Relaxed structures from a DFT study of one H2 molecule in hydrogenated amorphous silicon, with 10% H (modelled as H12Si108)

They can include metastable forms, forms that only their symmetry keeps from distorting, and reference structures, such as a clean host or a free molecule. Many lattices were held, and may come from another functional. Learned potentials proposed many of the starting structures, and made any amorphous part.

A cell of the film with one added H2 (14 H and 108 Si atoms), relaxed in r2SCAN+rVV10:
122
Lattice="13.0923 -0.1068 0.4186 -0.1023 13.1515 -0.1951 0.4196 -0.1973 13.6696" pbc="T T T"
H 3.489 3.383 0.324
H 6.916 0.569 0.447
Si 9.189 2.739 0.426
Si 2.073 6.082 0.36
Si 12.285 4.792 0.593
Si 4.51 8.591 0.636
Si 8.826 10.247 0.566
Si 4.944 10.892 0.651
Si 9.509 12.397 1.13
Si 5.878 5.148 1.343
Si 11.364 2.782 1.38
Si 3.577 4.449 1.365
Si 0.156 6.42 1.704
Si 3.098 11.857 1.713
Si 11.771 12.437 1.733
Si 6.834 10.686 1.841
Si 7.856 3.959 1.895
Si 12.918 10.292 1.948
Si 9.294 5.873 2.037
Si 7.807 7.626 1.981
Si 9.666 9.03 2.345
Si 11.885 8.286 2.608
Si 4.308 8.029 2.916
Si 8.068 12.262 2.918
Si 1.456 10.888 3.125
Si 3.308 0.739 3.153
Si 6.101 6.599 3.171
Si 2.813 3.131 3.304
Si 11.678 2.657 3.715
Si 5.836 9.602 3.718
Si 0.766 6.092 3.977
Si 1.206 13.071 3.973
Si 12.127 0.33 4.055
Si 7.783 3.039 4.083
Si 9.263 10.625 4.079
Si 0.595 3.724 4.22
Si 10.013 6.091 4.353
Si 7.353 0.765 4.504
Si 2.736 7.447 4.558
Si 5.035 0.242 4.819
Si 11.969 7.381 4.793
Si 9.909 3.808 4.87
Si 1.586 9.442 4.989
Si 7.706 9.272 5.172
Si 4.907 11.123 5.271
Si 10.628 12.146 5.258
Si 3.82 3.423 5.415
Si 6.185 3.921 5.546
Si 6.349 6.211 5.459
Si 8.496 7.195 5.878
Si 1.972 12.904 6.156
Si 8.777 0.15 6.293
Si 4.297 6.953 6.412
Si 2.867 10.769 6.376
Si 3.878 1.315 6.531
Si 12.65 8.852 6.519
Si 6.412 10.267 6.834
Si 12.91 3.448 6.94
Si 11.62 10.972 7.043
Si 10.544 3.63 7.101
Si 3.123 4.986 7.055
Si 8.961 2.009 7.705
Si 6.942 3.326 7.686
Si 7.901 11.778 7.696
Si 0.873 5.325 7.768
Si 13.207 12.551 7.892
Si 5.432 8.442 7.994
Si 9.209 7.998 8.117
Si 9.655 10.357 8.263
Si 13.052 1.665 8.444
Si 5.154 2.006 8.391
Si 13.003 7.357 8.391
Si 2.45 10.271 8.684
H 4.529 6.304 8.818
Si 3.608 3.643 8.93
H 7.482 12.615 8.85
Si 10.278 4.801 9.145
Si 7.23 7.348 9.241
H 5.3 12.143 9.349
H 5.468 1.033 9.466
Si 1.636 2.534 9.475
Si 6.798 5.023 9.476
Si 10.906 7.006 9.471
Si 1.049 11.97 9.474
Si 1.336 8.368 9.606
Si 4.291 9.384 9.758
Si 9.189 1.675 9.987
Si 0.739 4.598 10.142
Si 4.492 5.501 10.099
Si 11.528 1.652 10.211
H 7.087 10.906 10.445
Si 5.615 11.145 10.405
H 3.675 0.414 10.484
Si 8.57 3.96 10.55
Si 9.997 10.86 10.518
Si 2.216 0.659 10.694
Si 11.616 3.849 10.826
Si 3.311 7.526 10.814
Si 12.278 11.145 11.101
Si 9.388 -0.128 11.503
Si 7.322 7.983 11.6
H 5.78 3.053 11.771
H 6.261 9.03 11.764
Si 13.048 9.055 11.838
Si 11.111 7.639 11.898
Si 11.712 0.133 12.043
Si 9.33 9.156 12.054
H 5.752 2.447 12.209
Si 9.908 4.16 12.44
Si 1.469 4.56 12.395
Si 4.824 11.895 12.432
H 2.107 3.21 12.466
H 5.235 0.182 12.888
Si 1.917 0.639 12.98
Si 3.034 7.924 13.1
Si 1.399 9.629 13.225
Si 2.604 11.654 13.187
Si 8.754 0.432 13.636
Si 10.873 5.904 13.601
H 2.913 1.467 13.72
Si 6.798 6.998 13.766
Si 12.802 0.743 14.021

A cell of the film with one added H2 (14 H and 108 Si atoms), relaxed in r2SCAN+rVV10:
122
Lattice="13.5812 -0.2064 0.2481 -0.2071 13.0532 -0.1402 0.2477 -0.1381 13.3765" pbc="T T T"
Si 1.187 11.131 0.075
H 8.228 5.399 0.218
Si 12.269 0.327 0.347
Si 8.4 11.314 0.626
Si 2.162 7.136 0.683
H 5.844 4.262 0.941
Si 4.774 9.824 0.866
H 10.458 5.151 1.03
H 2.169 3.408 1.075
Si 3.273 11.653 1.116
Si 4.062 0.872 1.247
Si 10.456 12.121 1.411
Si 8.185 2.101 1.846
Si 0.076 1.052 1.901
Si 2.159 2.171 1.917
Si 7.675 8.279 2.014
Si 3.868 8.005 2.089
Si 11.752 8.542 2.05
Si 6.736 10.515 2.057
Si 0.225 11.804 2.126
Si 0.35 7.565 2.304
Si 6.003 4.685 2.368
Si 10.127 5.244 2.489
Si 5.988 1.274 2.621
Si 5.822 6.934 2.849
Si 11.721 10.764 2.836
Si 9.886 0.79 2.869
Si 9.814 7.532 2.934
Si 8.181 4.115 3.079
Si 2.174 11.138 3.135
Si 11.972 1.816 3.524
Si 2.127 8.795 3.46
Si 6.265 12.28 3.551
Si 4.987 3.127 3.817
Si 11.825 4.163 3.783
Si 0.066 5.849 3.895
Si 2.673 3.006 4.046
Si 8.408 12.633 4.325
Si 2.325 5.324 4.437
Si 9.567 8.291 5.114
Si 11.497 11.507 5.054
Si 2.73 12.184 5.104
Si 5.9 6.487 5.192
Si 9.292 10.653 5.337
Si 8.572 4.476 5.456
Si 5.031 11.859 5.482
Si 12.08 0.764 5.616
Si 2.348 1.361 5.717
Si 2.51 8.613 5.786
Si 10.739 3.92 5.856
Si 5.426 4.194 5.901
Si 8.052 6.678 6.084
Si 12.908 6.664 6.147
Si 8.344 0.923 6.342
Si 11.52 8.446 6.446
Si 4.662 7.932 6.526
Si 12.857 10.42 6.535
Si 1.672 10.696 6.533
Si 5.71 9.949 6.64
Si 7.256 3.004 6.744
Si 0.269 1.59 6.774
Si 10.416 1.845 6.823
Si 2.022 5.249 6.796
Si 1.165 7.394 7.194
Si 7.934 10.284 7.246
Si 12.006 4.981 7.436
Si 0.327 3.85 7.553
Si 3.488 1.249 7.742
Si 5.012 12.795 7.652
Si 4.087 4.83 7.769
Si 8.141 12.438 7.972
Si 7.567 6.586 8.422
Si 12.184 11.498 8.506
Si 5.152 6.753 8.621
Si 4.67 10.673 8.633
Si 10.821 8.199 8.668
Si 2.334 10.772 8.8
Si 8.534 8.675 8.894
Si 7.162 2.621 9.077
Si 4.095 2.966 9.134
Si 10.142 12.527 9.071
Si 13.633 0.349 9.158
Si 10.466 1.864 9.213
Si 0.974 8.79 9.163
Si 2.266 0.147 9.445
Si 6.748 0.395 9.374
Si 11.163 6.009 9.37
H 5.722 3.218 9.545
Si 12.373 9.528 9.74
Si 0.274 3.995 9.888
Si 9.004 5.431 10.045
Si 12.432 1.981 10.43
Si 8.852 3.114 10.578
H 0.37 12.459 10.742
Si 5.727 10.476 10.759
Si 3.193 1.803 10.987
Si 12.831 5.717 11.009
Si 4.71 6.882 11.032
Si 8.015 9.634 10.953
Si 9.651 11.396 11.034
Si 1.077 7.435 11.056
H 8.764 6.263 11.263
Si 6.152 12.698 11.394
H 5.952 6.196 11.527
Si 1.877 3.67 11.552
Si 11.661 10.286 11.795
Si 2.723 5.891 11.891
Si 4.414 9.031 12.05
H 12.269 5.268 12.315
Si 13.432 11.722 12.28
Si 8.306 12.785 12.335
Si 4.935 1.269 12.449
H 5.774 2.514 12.474
H 11.366 7.265 12.519
Si 11.55 1.981 12.647
H 0.954 3.453 12.71
Si 2.049 8.875 12.68
Si 9.174 1.973 12.803
H 7.881 5.505 13.215
Si 11.07 8.543 13.225
Si 8.722 8.935 13.181
H 12.046 3.239 13.283

A cell of the film with one added H2 (14 H and 108 Si atoms), relaxed in r2SCAN+rVV10:
122
Lattice="13.5812 -0.2064 0.2481 -0.2071 13.0532 -0.1402 0.2477 -0.1381 13.3765" pbc="T T T"
Si 1.188 11.132 0.08
Si 12.27 0.328 0.346
Si 8.404 11.309 0.626
Si 2.167 7.147 0.702
H 5.914 4.331 0.901
H 12.973 4.584 0.859
Si 4.776 9.826 0.868
H 10.41 5.157 1.014
H 2.172 3.41 1.067
Si 3.275 11.654 1.118
Si 4.061 0.873 1.244
H 13.476 5.006 1.221
Si 10.458 12.123 1.412
Si 8.187 2.103 1.846
Si 0.075 1.06 1.899
Si 2.158 2.175 1.911
Si 7.683 8.281 2.022
Si 3.876 8.015 2.103
Si 11.758 8.546 2.061
Si 6.738 10.515 2.056
Si 0.226 11.811 2.129
Si 6.027 4.709 2.349
Si 0.36 7.582 2.33
Si 10.117 5.251 2.48
Si 5.99 1.276 2.615
Si 11.723 10.769 2.84
Si 9.886 0.792 2.87
Si 5.83 6.946 2.863
Si 9.818 7.535 2.944
Si 8.184 4.117 3.084
Si 2.174 11.145 3.139
Si 11.972 1.824 3.523
Si 2.136 8.807 3.476
Si 6.267 12.281 3.549
Si 4.991 3.141 3.79
Si 11.818 4.173 3.784
Si 0.061 5.856 3.912
Si 2.677 3.01 4.038
Si 8.41 12.63 4.325
Si 2.322 5.326 4.439
Si 9.568 8.286 5.126
Si 11.497 11.507 5.057
Si 2.731 12.184 5.11
Si 5.907 6.489 5.202
Si 9.292 10.65 5.342
Si 8.567 4.472 5.461
Si 5.034 11.852 5.479
Si 12.083 0.766 5.612
Si 2.354 1.363 5.711
Si 2.514 8.611 5.798
Si 10.735 3.919 5.856
Si 5.426 4.194 5.886
Si 8.056 6.672 6.104
Si 12.905 6.663 6.166
Si 8.345 0.919 6.342
Si 4.663 7.928 6.538
Si 11.519 8.447 6.455
Si 12.86 10.418 6.536
Si 1.674 10.694 6.539
Si 5.711 9.944 6.64
Si 7.248 2.996 6.738
Si 0.272 1.59 6.769
Si 10.417 1.842 6.82
Si 2.021 5.245 6.796
Si 1.168 7.391 7.203
Si 7.933 10.281 7.25
Si 11.994 4.977 7.445
Si 0.321 3.85 7.551
Si 5.012 12.783 7.649
Si 3.493 1.241 7.736
Si 4.09 4.824 7.76
Si 8.141 12.438 7.976
Si 7.565 6.58 8.446
Si 12.188 11.492 8.509
Si 5.149 6.746 8.63
Si 4.671 10.663 8.635
Si 10.819 8.197 8.676
Si 2.337 10.765 8.806
Si 8.533 8.672 8.9
Si 7.154 2.617 9.073
Si 4.107 2.959 9.124
Si 10.144 12.52 9.071
Si 13.64 0.343 9.151
Si 10.47 1.854 9.206
Si 0.977 8.782 9.176
Si 2.272 0.141 9.442
Si 6.742 0.39 9.376
Si 11.147 6.006 9.382
H 5.732 3.23 9.557
Si 12.376 9.523 9.746
Si 0.274 3.991 9.885
Si 8.994 5.418 10.081
Si 12.436 1.972 10.419
Si 8.854 3.093 10.568
H 0.376 12.462 10.744
Si 5.727 10.466 10.761
Si 3.206 1.799 10.973
Si 12.823 5.708 11.007
Si 4.7 6.868 11.044
Si 8.019 9.63 10.959
Si 9.654 11.393 11.037
Si 1.069 7.427 11.073
H 8.74 6.192 11.34
Si 6.15 12.689 11.396
Si 1.882 3.653 11.543
H 5.941 6.184 11.54
Si 11.666 10.285 11.8
Si 2.712 5.881 11.911
Si 4.412 9.024 12.054
H 12.241 5.252 12.3
Si 13.436 11.724 12.281
Si 8.302 12.776 12.336
Si 4.938 1.265 12.446
H 5.78 2.508 12.47
H 11.385 7.265 12.529
Si 11.538 1.962 12.628
H 0.959 3.374 12.682
Si 2.047 8.876 12.688
Si 9.165 1.965 12.798
H 12.015 3.232 13.245
Si 11.082 8.542 13.233
Si 8.73 8.925 13.184

A cell of the film with one added H2 (14 H and 108 Si atoms), relaxed in r2SCAN+rVV10:
122
Lattice="13.5812 -0.2064 0.2481 -0.2071 13.0532 -0.1402 0.2477 -0.1381 13.3765" pbc="T T T"
Si 1.181 11.136 0.074
Si 12.264 0.327 0.352
H 3.709 4.403 0.447
Si 8.395 11.312 0.623
Si 2.141 7.147 0.667
H 6.173 4.293 0.932
Si 4.766 9.822 0.861
H 10.419 5.142 1.027
H 2.054 3.38 1.091
Si 3.269 11.657 1.112
Si 4.054 0.881 1.24
Si 10.453 12.115 1.41
Si 0.062 1.027 1.919
Si 8.195 2.103 1.859
Si 2.13 2.15 1.933
Si 7.679 8.279 2.015
Si 3.864 7.992 2.075
Si 11.746 8.537 2.054
Si 6.73 10.513 2.051
Si 0.216 11.784 2.13
Si 0.346 7.568 2.306
Si 6.112 4.699 2.369
Si 10.134 5.244 2.494
Si 5.991 1.273 2.608
Si 5.832 6.937 2.84
Si 11.711 10.756 2.84
Si 9.885 0.781 2.874
Si 9.812 7.529 2.942
Si 8.228 4.097 3.143
Si 2.174 11.135 3.132
Si 11.966 1.811 3.531
Si 2.133 8.792 3.456
Si 6.263 12.28 3.544
Si 5.003 3.14 3.774
Si 11.834 4.162 3.787
Si 0.073 5.85 3.899
Si 2.688 3.015 4.039
Si 8.404 12.63 4.328
Si 2.333 5.332 4.438
Si 9.568 8.29 5.122
Si 11.494 11.505 5.056
Si 2.728 12.189 5.099
Si 5.908 6.491 5.185
Si 9.289 10.652 5.342
Si 8.594 4.475 5.5
Si 5.029 11.857 5.474
Si 12.082 0.761 5.621
Si 2.359 1.369 5.713
Si 2.513 8.616 5.783
Si 10.759 3.918 5.869
Si 5.432 4.196 5.874
Si 8.054 6.679 6.099
Si 12.908 6.663 6.154
Si 8.345 0.925 6.343
Si 4.663 7.93 6.521
Si 11.521 8.447 6.45
Si 12.858 10.42 6.536
Si 1.674 10.701 6.529
Si 5.706 9.949 6.634
Si 7.25 3.002 6.748
Si 0.276 1.598 6.769
Si 10.42 1.843 6.827
Si 2.026 5.254 6.796
Si 1.168 7.401 7.192
Si 7.928 10.287 7.248
Si 12.007 4.984 7.454
Si 0.331 3.857 7.554
Si 5.011 12.787 7.645
Si 3.494 1.245 7.74
Si 4.097 4.828 7.75
Si 8.137 12.443 7.975
Si 7.559 6.59 8.44
Si 12.181 11.506 8.504
Si 5.146 6.754 8.617
Si 4.667 10.667 8.63
Si 10.814 8.202 8.67
Si 2.333 10.781 8.798
Si 8.529 8.679 8.897
Si 7.146 2.618 9.082
Si 4.098 2.971 9.126
Si 10.137 12.526 9.073
Si 13.635 0.355 9.153
Si 10.463 1.859 9.216
Si 0.965 8.806 9.152
Si 2.267 0.155 9.446
Si 6.737 0.39 9.377
Si 11.141 6.013 9.385
H 5.721 3.228 9.566
Si 12.365 9.537 9.737
Si 0.259 4.003 9.885
Si 8.985 5.423 10.075
Si 12.428 1.982 10.428
Si 8.848 3.1 10.575
H 0.368 12.471 10.744
Si 5.724 10.469 10.756
Si 3.189 1.824 10.982
Si 12.817 5.724 11.011
Si 4.686 6.879 11.026
Si 1.053 7.457 11.042
Si 8.015 9.635 10.956
Si 9.648 11.399 11.039
H 8.73 6.201 11.332
Si 6.144 12.689 11.395
Si 1.858 3.683 11.542
H 5.912 6.174 11.534
Si 11.661 10.291 11.796
Si 2.682 5.913 11.864
Si 4.405 9.031 12.045
H 12.268 5.273 12.323
Si 13.428 11.731 12.28
Si 8.299 12.787 12.339
Si 4.932 1.267 12.44
H 5.809 2.484 12.46
H 11.373 7.272 12.516
Si 11.549 1.981 12.649
H 0.942 3.46 12.703
Si 2.036 8.887 12.667
Si 9.172 1.976 12.811
Si 11.073 8.546 13.226
Si 8.723 8.929 13.179
H 12.046 3.239 13.282
H 4.556 4.263 13.379

A cell of the film with one added H2 (14 H and 108 Si atoms), relaxed in r2SCAN+rVV10:
122
Lattice="13.5812 -0.2064 0.2481 -0.2071 13.0532 -0.1402 0.2477 -0.1381 13.3765" pbc="T T T"
Si 1.236 11.141 0.079
H 7.883 5.231 0.228
Si 12.319 0.338 0.35
Si 8.449 11.326 0.628
Si 2.211 7.146 0.686
H 5.895 4.275 0.945
Si 4.824 9.834 0.869
H 10.52 5.159 1.033
H 2.22 3.418 1.08
Si 3.322 11.662 1.12
Si 4.112 0.882 1.251
Si 10.506 12.132 1.414
Si 8.236 2.11 1.849
Si 0.126 1.063 1.905
Si 2.209 2.181 1.922
Si 7.726 8.288 2.016
Si 3.917 8.016 2.092
Si 11.802 8.552 2.054
Si 6.786 10.524 2.059
Si 0.273 11.815 2.129
Si 0.4 7.574 2.307
Si 6.053 4.697 2.374
Si 10.18 5.253 2.488
Si 6.039 1.284 2.624
Si 11.77 10.774 2.839
Si 9.937 0.8 2.873
Si 5.872 6.946 2.851
Si 9.864 7.541 2.937
Si 8.234 4.125 3.081
Si 2.222 11.148 3.139
Si 12.023 1.827 3.527
Si 2.176 8.806 3.463
Si 6.317 12.29 3.553
Si 5.037 3.136 3.82
Si 11.874 4.175 3.788
Si 0.117 5.858 3.899
Si 2.723 3.017 4.051
Si 8.459 12.644 4.329
Si 2.376 5.335 4.443
Si 9.618 8.301 5.116
Si 11.547 11.517 5.057
Si 2.779 12.194 5.108
Si 5.951 6.499 5.194
Si 9.341 10.664 5.341
Si 8.623 4.487 5.459
Si 5.081 11.868 5.483
Si 12.131 0.775 5.619
Si 2.398 1.371 5.722
Si 2.56 8.622 5.789
Si 10.789 3.93 5.861
Si 5.475 4.206 5.901
Si 8.103 6.689 6.086
Si 12.958 6.674 6.151
Si 8.394 0.936 6.346
Si 11.57 8.456 6.449
Si 4.712 7.942 6.53
Si 12.908 10.43 6.537
Si 1.723 10.705 6.536
Si 5.759 9.959 6.643
Si 7.304 3.017 6.746
Si 0.319 1.601 6.778
Si 10.468 1.856 6.827
Si 2.071 5.259 6.801
Si 1.215 7.405 7.198
Si 7.982 10.296 7.25
Si 12.056 4.991 7.441
Si 0.376 3.861 7.558
Si 3.54 1.257 7.746
Si 5.062 12.802 7.652
Si 4.138 4.839 7.77
Si 8.191 12.452 7.977
Si 7.616 6.596 8.423
Si 12.235 11.508 8.509
Si 5.201 6.764 8.624
Si 4.72 10.682 8.637
Si 10.871 8.21 8.671
Si 2.384 10.782 8.804
Si 8.583 8.685 8.897
Si 7.208 2.634 9.081
Si 4.146 2.976 9.139
Si 10.193 12.537 9.074
Si 13.684 0.358 9.161
Si 10.519 1.873 9.216
Si 1.025 8.8 9.167
Si 2.316 0.158 9.45
Si 6.794 0.406 9.377
Si 11.213 6.02 9.374
H 5.774 3.234 9.561
Si 12.423 9.538 9.743
Si 0.323 4.005 9.893
Si 9.052 5.438 10.043
Si 12.483 1.99 10.433
Si 8.903 3.12 10.578
H 0.421 12.47 10.746
Si 5.777 10.487 10.763
Si 3.241 1.815 10.991
Si 12.88 5.727 11.014
Si 4.762 6.891 11.036
Si 8.065 9.645 10.956
Si 9.702 11.406 11.037
Si 1.127 7.445 11.06
H 8.809 6.272 11.261
Si 6.201 12.71 11.398
H 6.003 6.207 11.533
Si 1.925 3.682 11.558
Si 11.712 10.296 11.797
Si 2.773 5.902 11.894
Si 4.463 9.041 12.053
H 12.319 5.278 12.321
Si 13.481 11.733 12.284
Si 8.356 12.795 12.336
Si 4.984 1.28 12.453
H 5.823 2.525 12.478
H 11.415 7.275 12.522
Si 11.601 1.991 12.651
H 1.003 3.467 12.717
Si 2.098 8.886 12.684
Si 9.224 1.982 12.805
H 8.386 5.652 13.181
Si 11.121 8.554 13.228
Si 8.772 8.947 13.183
H 12.097 3.25 13.284

A cell of the film with one added H2 (14 H and 108 Si atoms), relaxed in r2SCAN+rVV10:
122
Lattice="13.5812 -0.2064 0.2481 -0.2071 13.0532 -0.1402 0.2477 -0.1381 13.3765" pbc="T T T"
Si 1.151 11.157 0.062
Si 12.233 0.355 0.331
Si 8.368 11.333 0.611
Si 2.129 7.171 0.686
H 13.21 5.09 0.762
H 5.878 4.355 0.887
Si 4.739 9.851 0.852
H 10.373 5.181 0.998
H 2.127 3.438 1.057
Si 3.238 11.679 1.102
Si 4.025 0.899 1.228
H 13.09 4.562 1.278
Si 10.422 12.148 1.396
Si 8.151 2.127 1.83
Si 0.039 1.082 1.885
Si 2.122 2.199 1.898
Si 7.645 8.305 2.007
Si 11.721 8.569 2.046
Si 6.701 10.54 2.04
Si 3.838 8.04 2.087
Si 0.188 11.834 2.113
Si 5.99 4.733 2.334
Si 0.325 7.605 2.312
Si 10.078 5.276 2.465
Si 5.954 1.301 2.6
Si 5.792 6.97 2.847
Si 11.686 10.792 2.824
Si 9.849 0.816 2.855
Si 9.78 7.561 2.929
Si 8.147 4.141 3.07
Si 2.138 11.17 3.123
Si 11.935 1.849 3.508
Si 2.098 8.832 3.459
Si 6.23 12.306 3.533
Si 4.955 3.164 3.776
Si 11.779 4.2 3.771
Si 0.026 5.88 3.893
Si 2.641 3.034 4.026
Si 8.373 12.654 4.31
Si 2.285 5.348 4.425
Si 11.462 11.531 5.041
Si 9.53 8.311 5.111
Si 2.695 12.208 5.094
Si 5.869 6.514 5.186
Si 9.256 10.675 5.326
Si 8.531 4.497 5.447
Si 4.997 11.876 5.463
Si 12.046 0.79 5.597
Si 2.317 1.387 5.698
Si 10.698 3.943 5.844
Si 2.477 8.636 5.782
Si 5.39 4.218 5.87
Si 8.018 6.697 6.088
Si 12.869 6.687 6.149
Si 8.307 0.942 6.327
Si 11.482 8.471 6.441
Si 4.626 7.952 6.523
Si 12.823 10.441 6.521
Si 1.637 10.718 6.523
Si 5.675 9.968 6.624
Si 7.212 3.02 6.723
Si 0.236 1.614 6.754
Si 10.38 1.865 6.805
Si 1.985 5.269 6.782
Si 1.131 7.415 7.187
Si 7.897 10.305 7.235
Si 11.96 5.001 7.43
Si 0.286 3.873 7.537
Si 4.976 12.807 7.632
Si 3.458 1.265 7.721
Si 4.055 4.849 7.745
Si 8.105 12.461 7.961
Si 7.529 6.604 8.431
Si 12.151 11.515 8.494
Si 5.112 6.771 8.616
Si 4.636 10.688 8.619
Si 10.783 8.221 8.662
Si 2.301 10.79 8.79
Si 8.497 8.697 8.885
Si 13.603 0.367 9.136
Si 7.119 2.64 9.058
Si 4.072 2.984 9.109
Si 10.108 12.544 9.056
Si 10.434 1.879 9.191
Si 0.941 8.806 9.158
Si 2.236 0.165 9.426
Si 6.706 0.413 9.36
Si 11.113 6.03 9.369
H 5.695 3.253 9.543
Si 12.339 9.547 9.732
Si 0.239 4.013 9.871
Si 8.958 5.442 10.066
Si 12.399 1.995 10.406
Si 8.818 3.118 10.553
Si 5.692 10.491 10.745
H 0.337 12.486 10.728
Si 7.983 9.655 10.943
Si 3.172 1.82 10.956
Si 12.792 5.732 10.993
Si 4.666 6.893 11.029
Si 9.618 11.417 11.022
Si 1.04 7.449 11.053
H 8.704 6.217 11.325
Si 6.114 12.713 11.38
Si 1.85 3.674 11.525
H 5.908 6.21 11.524
Si 11.63 10.311 11.785
Si 2.68 5.904 11.896
Si 4.376 9.049 12.038
H 12.212 5.277 12.29
Si 13.398 11.75 12.266
Si 4.903 1.29 12.431
Si 8.473 -0.253 12.461
H 5.746 2.532 12.453
H 11.35 7.291 12.512
Si 11.502 1.991 12.615
H 0.932 3.395 12.667
Si 2.012 8.9 12.671
Si 9.129 1.988 12.783
H 11.977 3.262 13.229
Si 11.044 8.567 13.218
Si 8.694 8.949 13.168

A cell of the film with one added H2 (14 H and 108 Si atoms), relaxed in r2SCAN+rVV10:
122
Lattice="13.2892 -0.4095 0.0703 -0.408 13.0607 -0.1195 0.0644 -0.1199 13.4596" pbc="T T T"
Si 0.944 13.003 -0.082
Si 9.852 10.53 0.327
Si 10.594 8.28 0.402
Si 4.3 8.407 0.363
Si 4.458 11.858 0.416
Si 6.607 12.696 0.452
Si 3.51 0.64 0.787
Si 8.903 6.639 0.766
Si 7.554 10.559 0.761
Si 9.86 2.257 0.925
Si 4.258 6.124 0.967
Si 7.51 1.931 1.16
Si 12.6 4.913 1.284
Si 0.851 3.511 1.383
Si 10.203 4.582 1.431
Si 0.33 1.25 1.721
Si 1.447 9.939 1.889
Si 3.817 10.14 1.92
Si 11.352 0.954 2.235
Si 10.688 11.659 2.204
Si 11.559 8.273 2.506
Si 7.9 7.357 2.812
Si 12.592 10.341 2.839
Si 6.383 3.147 3.031
Si 3.251 6.112 3.04
Si 7.383 9.775 2.955
Si 3.713 0.561 3.134
Si 2.186 4.059 3.144
Si 12.916 6.437 3.052
Si 1.691 7.867 3.071
Si 1.5 0.524 3.747
Si 4.097 2.774 3.703
Si 10.199 4.256 3.786
Si 5.202 10.051 3.82
Si 6.824 5.44 3.863
Si 9.118 11.205 3.927
Si 9.843 7.785 4.04
Si 11.562 2.374 4.139
Si 4.25 12.065 4.591
Si 0.412 3.555 4.724
Si 11.296 6.08 4.673
Si 0.006 11.824 4.67
Si 4.804 6.208 4.826
Si 7.346 2.17 5.014
H 2.959 11.399 4.999
Si 8.828 0.184 5.23
Si 8.351 4.29 5.238
Si 2.18 8.356 5.312
Si 4.651 8.449 5.489
Si 9.868 9.589 5.488
Si 1.412 1.708 5.79
Si 10.876 1.119 5.984
Si 3.619 2.899 6.042
Si 0.827 10.11 5.975
Si 12.769 -0.224 6.537
Si -0.051 4.765 6.629
Si 3.542 5.211 6.589
Si 1.554 6.438 6.572
Si 5.441 -0.203 6.797
Si 5.73 2.075 6.792
Si 7.973 10.03 6.799
Si 11.316 5.661 6.92
Si 11.895 9.369 6.85
Si 7.285 12.288 6.931
Si 9.036 5.211 7.307
Si 6.229 8.561 7.395
Si 1.727 10.946 7.927
Si 10.47 1.772 8.184
Si 11.968 7.465 8.19
Si 11.726 11.261 8.189
H 0.925 12.171 8.236
Si 7.433 6.668 8.382
Si 9.445 10.874 8.429
Si 3.872 11.727 8.366
Si 0.893 7.329 8.611
Si 9.12 -0.014 8.84
Si 6.795 2.716 8.834
Si 9.001 3.464 8.885
Si 3.872 5.36 8.932
H 11.733 1.729 8.983
Si 5.258 9.953 9.037
Si 6.104 4.913 9.321
H 0.411 3.753 9.411
H 2.995 4.23 9.357
Si 1.579 9.293 9.581
H 0.805 6.274 9.668
H 3.411 2.387 9.77
H 11.189 5.321 10.034
H 0.218 3.691 10.133
Si 10.956 6.797 10.178
Si 8.73 7.453 10.284
Si 8.904 9.794 10.384
Si 3.696 9.079 10.465
Si 12.281 11.255 10.521
Si 2.909 12.515 10.458
H 0.841 1.502 10.683
Si 3.83 6.822 10.847
Si 6.685 10.441 10.838
Si 3.989 1.629 10.913
Si 6.289 1.637 10.882
Si 9.405 0.036 11.18
Si 1.096 0.111 11.157
Si 9.083 3.725 11.296
Si 0.062 9.773 11.3
Si 5.815 5.737 11.458
Si 10.245 11.223 11.65
Si 6.803 12.689 11.584
H 0.377 5.267 11.718
H 11.835 2.026 11.846
H 9.701 4.986 11.792
Si 3.434 10.815 12.02
Si 10.359 1.943 12.087
Si 12.095 7.553 12.094
Si 7.59 7.006 12.325
Si 7.163 3.03 12.605
Si 6.392 9.028 12.741
Si 0.311 6.303 12.795
Si 2.674 6.795 12.906
Si 3.663 2.543 13.015
Si 1.347 10.55 13.117
Si 5.247 4.275 13.161
H 2.235 3.138 13.367
